Relaxed structures: P4/mmm TiAl(110) on R-3m Ba2NF(10-14)

2 cells of TiAl(110) on 1 of Ba2NF(10-14), with [1-10] along [1-210]; the film is strained by +0.2% and −1.3% in the plane and +0.7% along its normal. The learned potential PET-MAD placed the film on the substrate, for up to three pairs of terminations. DFT then relaxed up to 6 Å on each side of the interface, with the rest of the substrate held and the rest of the film rigid, and the same atoms of each slab alone.

The interface (12 Al, 16 Ba, 8 F, 8 N and 12 Ti atoms), relaxed in r2SCAN+rVV10:
56
Lattice="3.9768 0 0 0 8.0153 0 0 0 46.08" pbc="T T F"
Ba 0.005 0.511 6.526
F 2.002 6.34 6.714
Ba 3.97 4.147 6.753
N 1.993 2.205 6.875
F 0.005 0.23 9.322
Ba 1.984 2.364 9.417
N 0 4.272 9.437
Ba 1.987 6.12 9.541
Ba 0 4.276 12.24
F 1.988 2.158 12.32
N 1.988 6.165 12.32
Ba 0 0.039 12.401
N 0 0.123 15.143
F 0 4.131 15.143
Ba 1.988 6.249 15.063
Ba 1.988 2.012 15.223
Ba 0 0.207 17.885
N 1.988 2.096 17.966
Ba 0 3.985 18.046
F 1.988 6.104 17.966
Ba 1.988 2.18 20.708
F 0 0.061 20.788
N 0 4.069 20.788
Ba 1.988 5.958 20.869
Ba 3.976 4.143 23.517
N 1.998 6.161 23.633
F 1.997 2.057 23.707
Ba 0.001 7.893 23.676
F 0.005 3.802 26.196
Ba 1.988 5.913 26.513
Ba 1.993 1.802 26.593
N 0.004 7.902 27.127
Ti 0.004 7.872 28.975
Ti 0.005 3.859 29.592
Al 1.994 1.896 29.736
Al 1.994 5.83 29.718
Al 0.005 1.833 31.566
Ti 1.994 3.869 31.644
Al 0.005 5.893 31.558
Ti 1.994 7.867 31.6
Al 1.994 1.845 33.582
Ti 0.005 3.864 33.621
Al 1.994 5.881 33.584
Ti 0.005 7.869 33.607
Al 0.005 1.858 35.595
Ti 1.994 3.863 35.591
Al 0.005 5.866 35.595
Ti 1.994 7.871 35.591
Al 1.995 1.858 37.61
Ti 0.008 3.862 37.573
Al 1.995 5.866 37.61
Ti 0.008 7.869 37.573
Al 0.003 1.857 39.553
Ti 1.991 3.863 39.557
Al 0.003 5.864 39.553
Ti 1.991 7.87 39.557

The strained slab of P4/mmm TiAl(110) alone (12 Al and 12 Ti atoms), relaxed in r2SCAN+rVV10:
24
Lattice="3.9768 0 0 0 8.0153 0 0 0 23.04" pbc="T T F"
Al 1.993 1.854 6.571
Ti 0.005 3.858 6.586
Al 1.993 5.862 6.57
Ti 0.005 7.866 6.586
Al 0.006 1.854 8.492
Al 0.006 5.862 8.492
Ti 1.995 3.858 8.556
Ti 1.995 7.866 8.556
Al 1.995 1.855 10.515
Ti 0.007 3.858 10.525
Al 1.995 5.862 10.515
Ti 0.007 7.866 10.525
Al 0.007 1.854 12.506
Ti 1.996 3.859 12.502
Al 0.007 5.862 12.506
Ti 1.996 7.866 12.502
Al 1.997 1.854 14.521
Ti 0.01 3.857 14.484
Al 1.997 5.862 14.521
Ti 0.01 7.865 14.484
Al 0.005 1.853 16.464
Ti 1.993 3.858 16.468
Al 0.005 5.86 16.464
Ti 1.993 7.866 16.468
